Relaxed structures: amorphous Al44Hf24La21Y11 oxynitride with 30% N

A learned potential made each cell by melting and quenching, and DFT then relaxed it at 0 K.

A cell of the glass, with its volume free (Al18Hf10La9N18O41Y5), relaxed in r2SCAN+rVV10:
101
Lattice="11.1183 0 0 0 11.1183 0 0 0 11.1183" pbc="T T T"
N 0.126 6.744 0.327
Al 9.424 7.022 0.308
N 1.326 0.986 0.389
O 6.947 9.708 0.544
Hf 2.812 10.74 0.73
Hf 2.655 2.711 0.778
O 8.92 5.332 0.761
O 6.264 7.231 0.845
N 9.754 0.268 1.107
Al 11.047 1.657 1.449
Y 7.561 3.75 1.588
O 3.543 4.402 1.599
Y 11.03 4.678 1.616
Hf 1.236 7.911 1.639
O 8.945 8.091 1.61
O 3.028 8.943 1.728
N 3.751 1.19 1.75
O 7.144 1.537 1.896
Al 9.626 9.738 1.939
N 9.653 2.709 2.23
O 1.132 2.86 2.215
Hf 6.906 8.503 2.404
Al 8.699 0.963 2.645
N 0.097 9.184 2.618
O 6.073 4.819 2.684
O 0.753 6.357 2.93
Al 4.321 5.068 3.115
O 3.999 6.799 3.134
N 8.212 10.167 3.095
Y 5.476 0.611 3.174
O 5.269 9.463 3.171
Al 3.753 8.524 3.306
Al 9.744 3.018 4.042
La 9.889 7.219 3.998
N 7.352 7.262 3.987
Al 7.026 5.427 4.11
La 2.413 2.307 4.157
Al 0.861 9.783 4.194
O 3.196 4.467 4.3
N 8.694 4.562 4.36
N 9.042 1.2 4.547
N 2.396 8.745 4.537
N 1.286 0.313 4.807
O 6.251 2.193 4.79
Al 8.835 10.368 4.813
O 4.175 0.688 4.898
O 11.092 3.309 5.149
O 5.713 5.065 5.182
La 2.286 6.357 5.246
O 10.427 9.467 5.203
Al 7.75 1.956 5.653
Al 7.281 7.878 5.761
O 11.063 6.229 5.891
Y 2.937 10.391 6.132
N 7.905 9.56 6.162
Hf 9.518 4.863 6.318
O 8.74 6.909 6.29
La 11.102 1.229 6.373
Hf 4.968 1.883 6.473
O 2.889 2.452 6.519
O 5.841 7.452 6.666
O 9.055 2.727 6.785
Hf 5.579 5.35 7.068
O 3.556 5.601 7.12
N 6.966 1.186 7.177
O 7.661 4.859 7.264
La 10.152 8.318 7.429
O 4.315 0.345 7.549
O 3.552 8.706 7.45
Al 7.351 10.521 7.565
N 5.143 3.466 7.972
O 1.2 10.106 7.976
Al 8.408 1.792 8.139
Al 5.067 8.099 8.147
Y 2.884 3.816 8.18
O 8.906 0.058 8.546
O 10.381 4.765 8.451
O 0.867 7.451 8.546
O 0.334 1.944 8.584
N 6.195 9.621 8.753
O 6.032 6.529 9.041
Hf 2.38 8.711 9.111
Al 4.906 10.949 9.084
Al 10.632 3.216 9.429
La 7.972 5.141 9.452
O 8.902 2.638 9.627
Al 5.316 2.872 9.707
O 2.596 5.668 9.759
Hf 0.679 5.794 9.775
N 8.684 7.553 9.826
O 4.187 7.966 9.82
O 5.688 1.181 9.916
La 0.089 11.054 9.863
O 3.469 10.528 9.987
O 3.643 3.123 10.19
Hf 6.813 8.235 10.272
N 0.571 3.868 10.752
O 6.345 3.876 10.774
La 7.665 0.524 10.895
O 1.375 9.244 10.893
La 4.496 5.85 11.058

A cell of the glass, with its volume free (Al18Hf10La9N17O41Y4), relaxed in r2SCAN+rVV10:
99
Lattice="11.1664 0 0 0 11.1664 0 0 0 11.1664" pbc="T T T"
O 8.708 3.759 0.247
La 8.6 6.074 0.202
Hf 11.111 9.113 0.268
O 2.085 2.249 0.483
Y 11.063 3.474 0.573
O 6.605 10.274 0.64
Y 5.433 1.071 0.758
N 9.439 10.157 0.751
O 10.032 1.486 1.03
Hf 2.26 0.274 1.201
Al 6.241 8.641 1.359
O 1.728 9.386 1.359
O 4.555 8.233 1.598
O 7.337 1.31 1.845
O 5.637 3.207 1.921
Hf 8.009 3.193 2.101
N 4.211 5.42 2.09
N 1.096 4.493 2.192
O 7.361 5.172 2.222
O 9.925 6.916 2.178
Hf 8.17 10.717 2.167
N 3.87 0.617 2.348
La 2.967 3.27 2.62
O 0.967 0.744 2.719
Al 10.51 1.393 2.743
N 7.47 8.824 2.736
Al 5.728 4.786 2.817
Al 3.793 7.026 2.773
O 1.972 7.186 2.908
N 9.971 3.188 2.963
Hf 0.378 6.013 3.087
Al 9.027 7.961 3.334
N 9.306 0.321 3.74
O 10.461 8.888 3.949
Al 4.36 0.777 4.118
La 1.916 9.221 4.079
N 7.674 3.082 4.382
N 4.242 7.707 4.419
O 3.842 2.407 4.623
O 5.562 5.02 4.624
N 6.029 0.336 4.881
Hf 9.675 3.701 4.891
O 8.337 7.441 4.862
Al 10.127 10.317 4.914
La 6.249 8.85 5.023
Hf 7.941 1.187 5.129
N 10.838 5.604 5.129
O 3.232 10.925 5.085
Al 4.649 6.326 5.535
Al 6.804 4.183 5.584
O 0.521 10.853 5.566
Al 9.189 6.369 5.872
O 9.751 2.118 6.021
Al 2.063 0.425 6.202
O 8.328 4.897 6.16
O 1.456 7.92 6.242
O 8.884 10.488 6.234
O 5.97 6.994 6.507
Y 3.827 3.173 6.632
Al 0.498 6.463 6.575
Al 5.743 0.516 6.71
O 3.595 5.508 6.715
O 1.747 2.033 6.836
O 5.998 3.557 6.989
O 7.364 1.147 7.174
O 10.037 6.932 7.303
O 4.389 1.217 7.577
La 10.616 0.668 7.664
N 5.954 10.091 7.659
Al 7.808 10.531 7.792
N 2.206 10.731 7.852
Hf 1.627 8.842 8.027
O 10.894 9.401 8.035
O 1.251 5.99 8.133
Al 2.955 5.44 8.366
O 8.048 8.749 8.355
Al 9.723 8.195 8.485
La 5.936 7.414 8.639
Hf 4.143 10.576 8.665
O 3.215 3.755 8.764
O 3.678 8.606 8.779
La 7.302 3.079 8.929
N 8.758 0.043 9.343
La 2.136 1.803 9.342
O 10.899 2.005 9.667
O 6.63 5.307 9.686
Al 1.22 6.291 9.968
O 1.209 8.108 10.029
N 3.132 6.205 10.054
O 5.667 2.487 10.242
N 9.67 8.057 10.303
Hf 8.145 9.512 10.46
O 0.497 10.848 10.623
N 3.644 10.94 10.62
Al 10.086 0.627 10.666
O 11.091 5.436 10.705
La 4.727 4.611 10.972
O 6.807 7.872 11.005
Y 3.233 8.479 11.033

A cell of the glass, with its volume free (Al19Hf10La8N18O41Y5), relaxed in r2SCAN+rVV10:
101
Lattice="11.0522 0 0 0 11.0522 0 0 0 11.0522" pbc="T T T"
Al 3.114 5.306 0.13
O 3.118 1.148 0.232
Hf 10.681 5.325 0.275
N 1.52 4.332 0.502
O 9.392 6.885 0.737
O 9.046 4.285 0.948
Al 7.646 0.502 1.126
Hf 7.583 5.953 1.068
N 3.611 6.708 1.212
La 10.087 8.988 1.181
Hf 6.05 9.016 1.547
N 5.89 0.456 1.63
N 3.856 9.559 1.599
La 4.648 2.595 1.701
N 6.404 4.341 1.716
Y 1.899 0.057 1.798
O 8.011 9.916 1.859
O 0.901 2.024 2.149
O 8.623 1.538 2.202
N 6.432 7.181 2.287
O 0.311 5.707 2.386
Al 3.026 8.05 2.386
O 1.371 8.675 2.392
Hf 1.319 3.956 2.647
O 3.414 4.267 2.653
Hf 4.709 5.886 2.716
Hf 8.296 3.585 2.752
Al 4.586 10.761 2.821
O 10.897 10.507 3.071
O 8.48 5.707 3.188
N 3.585 1.064 3.424
Al 10.141 6.18 3.517
Hf 10.606 1.422 3.647
O 10 7.974 3.603
O 5.765 9.656 3.637
N 10.142 3.473 3.81
N 3.495 7.171 3.923
Al 0.43 9.014 3.943
La 7.22 0.399 4.06
O 7.24 2.702 4.281
La 7.549 7.656 4.328
O 1.867 4.083 4.671
N 1.063 1.354 4.955
Hf 2.895 2.196 4.998
O 5.784 6.29 5.052
O 10.644 5.821 5.151
Y 1.796 6.246 5.381
N 9.343 0.996 5.488
O 4.654 3.496 5.482
Al 4.38 7.512 5.478
N 1.296 8.724 5.54
Al 10.185 4.165 5.571
O 7.473 9.836 5.794
Al 8.068 2.641 5.872
Al 5.057 5.082 6.174
O 4.713 9.072 6.24
Al 11.05 1.427 6.397
N 8.506 4.359 6.377
Al 8.958 10.512 6.551
N 3.664 6.282 6.664
N 3.513 1.261 6.796
O 6.92 1.62 6.788
O 9.677 8.944 6.865
O 10.703 3.041 7.034
Al 0.256 8.391 7.024
Al 6.282 9.326 7
Y 2.651 10.168 6.977
Hf 5.092 2.406 7.199
O 0.347 6.673 7.424
O 0.728 0.373 7.563
O 6.791 7.719 7.577
La 8.698 6.094 7.84
N 5.198 4.429 7.957
O 8.999 0.282 8.13
Al 3.548 5.305 8.203
O 2.01 4.512 8.42
O 6.647 10.41 8.356
O 1.001 9.169 8.468
Al 7.45 1.177 8.626
Al 9.859 3.066 8.742
Al 0.699 5.648 8.77
O 8.124 2.812 8.981
O 3.829 9.311 8.957
O 5.698 1.811 9.113
Hf 10.768 10.763 9.206
N 10.257 4.753 9.327
Y 5.481 7.387 9.295
O 10.746 1.758 9.631
O 3.52 6.325 9.65
Al 7.698 9.801 9.74
Y 6.259 3.857 9.923
La 1.861 2.62 9.995
O 9.375 9.388 9.95
O 7.014 5.922 10.103
O 0.769 6.708 10.234
La 4.845 10.98 10.256
O 7.645 0.441 10.422
La 2.247 8.419 10.381
N 6.392 8.88 10.625
O 4.148 3.906 10.728
O 0.726 10.373 10.987

A cell of the glass, with its volume free (Al18Hf10La9N17O41Y4), relaxed in r2SCAN+rVV10:
99
Lattice="10.9892 0 0 0 10.9892 0 0 0 10.9892" pbc="T T T"
O 1.75 1.582 0.028
Hf 10.862 7.44 0.242
O 0.668 9.34 0.2
O 0.635 5.387 0.595
Hf 0.017 0.234 0.685
Hf 9.906 4.004 0.707
Al 8.073 6.821 0.695
Al 7.932 9.716 0.821
N 9.131 8.266 0.907
Y 6.168 2.588 1.068
N 9.027 0.15 1.198
O 2.475 3.835 1.299
N 10.789 2.404 1.54
N 8.15 3.551 1.605
O 5.291 4.464 1.625
La 5.039 6.939 1.625
O 3.309 8.656 1.729
Al 1.622 2.293 1.884
O 6.609 9.231 1.859
Hf 3.431 10.607 1.879
O 7.434 6.336 2.234
O 0.647 7.381 2.192
N 1.524 0.337 2.401
O 4.135 1.916 2.382
Hf 1.196 5.449 2.681
Y 8.979 1.681 2.839
Al 8.125 4.88 2.869
O 9.933 5.213 2.857
Hf 3.896 4.039 2.983
N 3.163 5.914 2.979
O 6.668 1.802 3.154
La 9.919 8.382 3.375
O 1.853 3.309 3.548
Al 6.071 9.382 3.494
N 4.568 10.419 3.578
Al 5.119 1.135 3.687
O 5.492 7.731 3.858
Al 0.972 10.899 4.114
O 10.134 10.792 4.161
La 3.03 7.921 4.269
O 7.924 4.68 4.638
O 0.832 5.969 4.608
O 7.488 9.624 4.598
O 4.983 4.279 4.748
O 1.178 9.279 4.825
O 10.332 3.241 4.968
Hf 9.981 5.418 5.101
O 1.874 0.967 5.236
O 8.415 1.417 5.179
Al 8.722 10.671 5.306
O 5.077 1.56 5.374
N 9.24 7.269 5.352
Hf 1.301 2.863 5.513
Y 6.701 2.936 5.524
La 6.926 7.329 5.692
O 4.434 8.852 6.062
Al 9.605 2.238 6.274
Al 4.295 4.653 6.316
N 2.517 4.175 6.548
La 3.771 0.023 6.576
O 9.279 10.418 6.941
O 4.906 6.212 6.996
O 10.521 5.227 7.108
O 2.434 7.201 7.118
N 0.165 2.093 7.184
La 0.429 9.111 7.169
O 8.242 2.615 7.343
Al 4.097 7.806 7.391
N 4.94 3.495 7.682
Hf 1.325 5.711 7.904
O 7.679 7.842 7.984
O 2.258 9.809 8.034
Al 3.092 3.296 8.095
O 5.522 0.553 8.386
O 2.698 1.621 8.529
Y 9.204 6.415 8.49
O 7.585 4.998 8.552
La 8.459 0.324 8.947
Al 5.572 2.245 8.852
Al 8.25 3.466 8.878
N 4.905 8.539 8.903
Hf 0.591 2.25 9.093
N 0.332 7.199 9.082
N 1.838 4.125 9.226
Al 6.686 8.267 9.341
La 5.294 5.418 9.375
O 10.648 0.537 9.669
O 9.812 3.298 9.707
Al 5.32 10.277 9.657
O 7.103 2.445 9.761
N 7.082 9.878 10.13
Al 3.284 1.334 10.23
La 2.717 8.553 10.15
O 4.546 2.598 10.274
N 3.446 6.247 10.523
O 6.694 6.983 10.596
O 9.253 5.9 10.747
N 4.023 10.781 10.841
Al 2.256 4.895 10.86

A cell of the glass, with its volume free (Al18Hf10La9N18O41Y5), relaxed in r2SCAN+rVV10:
101
Lattice="11.2193 0 0 0 11.2193 0 0 0 11.2193" pbc="T T T"
La 4.341 11.072 0.14
O 4.877 5.009 0.247
La 7.854 9.437 0.356
Al 10.662 8.074 0.457
O 5.73 2.025 0.637
O 1.684 3.215 0.712
La 3.001 7.394 0.887
O 9.493 1.967 0.973
N 6.383 7.49 1.155
O 0.814 7.324 1.296
Y 10.937 0.165 1.425
Y 8.126 5.824 1.445
N 9.263 7.725 1.525
Al 5.088 5.036 1.992
O 6.227 10.341 1.98
N 9.991 4.669 2.105
N 3.421 1.116 2.226
O 3.804 9.326 2.173
Al 5.012 2.065 2.266
O 9.059 10.609 2.294
Al 9.885 2.892 2.428
O 4.17 3.625 2.524
Hf 2.23 2.805 2.623
O 4.195 6.392 2.649
O 6.668 4.685 2.672
O 0.254 2.058 2.807
Hf 5.765 8.48 2.804
O 1.259 10.356 2.771
Al 9.161 8.929 2.859
Al 2.972 10.708 2.907
La 11.091 6.383 3.295
O 6.179 2.013 3.555
O 1.928 4.925 3.566
La 7.53 0.151 3.936
O 9.175 2.068 3.902
N 7.616 8.744 3.895
N 10.481 8.762 4.047
Al 0.799 9.651 4.347
Hf 6.659 3.778 4.584
Hf 3.544 6.162 4.57
O 3.196 10.744 4.674
N 1.952 2.424 4.83
Hf 10.947 1.893 4.948
N 4.888 7.803 4.865
N 1.843 8.122 5.147
Al 1.54 4.159 5.155
O 11.021 4.004 5.265
N 5.221 5.1 5.292
Hf 9.004 8.535 5.487
N 0.578 11.195 5.464
Al 2.288 0.791 5.596
O 8.224 4.416 5.556
N 10.092 6.688 5.844
Hf 3.635 9.072 5.805
Al 9.804 4.931 6.121
O 8.801 10.569 6.126
N 2.589 5.133 6.212
O 6.24 2.68 6.28
Al 0.418 7.673 6.33
O 5.348 10.455 6.391
Hf 5.872 6.775 6.51
Y 4.15 3.371 6.648
O 10.195 1.681 6.801
O 7.442 8.049 6.777
Al 10.538 10.838 6.823
O 3.353 1.32 6.922
O 10.601 9.004 6.992
O 2.954 9.965 7.523
Al 4.243 0.008 7.605
N 4.292 7.534 7.727
Y 7.662 3.517 7.774
O 0.996 6.941 7.815
O 9.595 4.656 7.854
La 7.053 10.178 7.902
O 6.883 5.727 8
Hf 2.901 5.953 8.065
La 9.041 6.835 8.397
O 10.948 0.008 8.546
Al 10.417 1.778 8.591
N 4.069 4.439 8.605
Al 3.67 9.068 8.922
O 8.704 1.892 9.098
N 4.991 10.595 9.136
O 6.283 2.957 9.383
N 0.357 2.779 9.534
Al 1.001 7.464 9.464
O 7.508 8.39 9.522
O 1.725 9.057 9.654
Al 0.488 10.38 9.926
O 2.161 6.268 10.021
La 5.828 6.733 10.03
O 3.382 1.829 10.171
Hf 4.603 3.378 10.234
O 10.681 7.036 10.175
Al 1.664 2.039 10.53
O 4.21 8.439 10.482
O 8.33 4.786 10.737
La 11.01 4.511 10.883
O 1.329 0.345 10.98
Y 7.811 2.624 10.963
N 10.433 9.771 11.076

A cell of the glass, with its volume free (Al19Hf10La9N18O41Y4), relaxed in r2SCAN+rVV10:
101
Lattice="11.0632 0 0 0 11.0632 0 0 0 11.0632" pbc="T T T"
Al 6.278 3.349 0.148
O 1.167 4.488 0.083
Hf 1.778 6.619 0.061
La 5.781 7.231 0.205
Y 9.769 8.186 0.153
O 3.83 5.571 0.297
O 1.386 0.401 0.401
N 7.581 2.082 0.386
Hf 1.101 2.503 0.396
O 8.338 6.502 0.647
N 0.95 8.454 0.804
O 6.617 9.634 0.76
N 4.121 0.244 1.054
O 10.255 2.311 1.219
O 5.366 3.746 1.653
Al 2.533 0.493 1.76
Al 5.31 10.205 1.781
Al 8.504 2.396 1.92
Al 4.084 5.122 1.989
La 10.677 10.824 2.017
O 2.603 6.471 2.111
Hf 2.375 8.523 2.23
O 1.888 2.07 2.318
O 4.603 8.61 2.329
O 9.4 8.905 2.358
O 5.662 6.032 2.749
N 8.138 3.979 2.797
Y 8.964 5.98 2.79
O 1.933 10.411 2.898
Al 6.329 4.135 3.146
N 8.739 1.161 3.238
O 6.01 10.868 3.205
O 3.438 4.303 3.381
Al 5.227 7.559 3.643
Y 8.112 10.131 3.718
O 10.812 5.395 3.794
O 1.424 8.104 3.956
La 10.707 2.95 4.083
Y 1.952 5.709 4.246
La 3.273 2.3 4.371
Al 7.57 1.945 4.631
O 6.365 8.652 4.609
N 6.029 3.108 4.665
O 8.376 6.82 4.69
N 3.96 7.207 4.818
Al 5.643 10.493 4.864
O 9.887 10.35 5.138
O 1.141 1.185 5.23
O 1.568 3.656 5.318
La 10.544 7.823 5.372
N 3.942 10.576 5.437
Hf 2.735 8.823 5.538
N 7.126 0.26 5.598
Al 7.27 7.615 5.804
N 9.045 2.444 5.87
Al 0.31 10.896 5.885
N 1.89 6.687 6.281
Al 5.598 3.446 6.43
O 1.032 9.428 6.413
Hf 3.997 6.523 6.7
O 6.221 6.545 6.686
Hf 8.767 0.625 6.751
O 8.396 8.525 6.788
O 4.172 4.467 6.889
O 5.163 1.882 7.206
La 9.104 4.447 7.262
O 10.793 0.498 7.437
O 10.313 6.639 7.397
La 1.385 2.298 7.525
N 3.749 8.635 7.476
Hf 4.289 10.652 7.517
O 6.791 4.111 7.581
Al 0.997 6.234 7.776
O 0.576 4.495 8.24
Al 8.998 7.852 8.301
Al 6.455 5.739 8.362
N 2.761 0.39 8.533
Al 6.248 1.593 8.574
N 8.046 1.134 8.657
O 8.122 6.3 8.74
O 4.972 6.659 8.879
N 2.249 6.529 9.096
Al 3.559 7.814 9.109
O 10.344 8.688 9.076
N 5.584 10.973 9.184
La 0.708 10.346 9.373
La 3.851 4.429 9.453
O 7.857 8.668 9.62
O 0.182 1.975 9.693
N 9.307 4.024 9.765
O 5.352 2.467 9.91
Al 10.962 4.742 9.898
Hf 3.98 0.91 10.228
Hf 9.188 1.986 10.199
Hf 7.426 10.464 10.193
O 2.802 2.559 10.338
N 6.404 4.967 10.263
Al 8.188 5.352 10.348
O 10.827 6.387 10.486
O 3.595 8.23 10.8
O 9.444 10.81 10.873
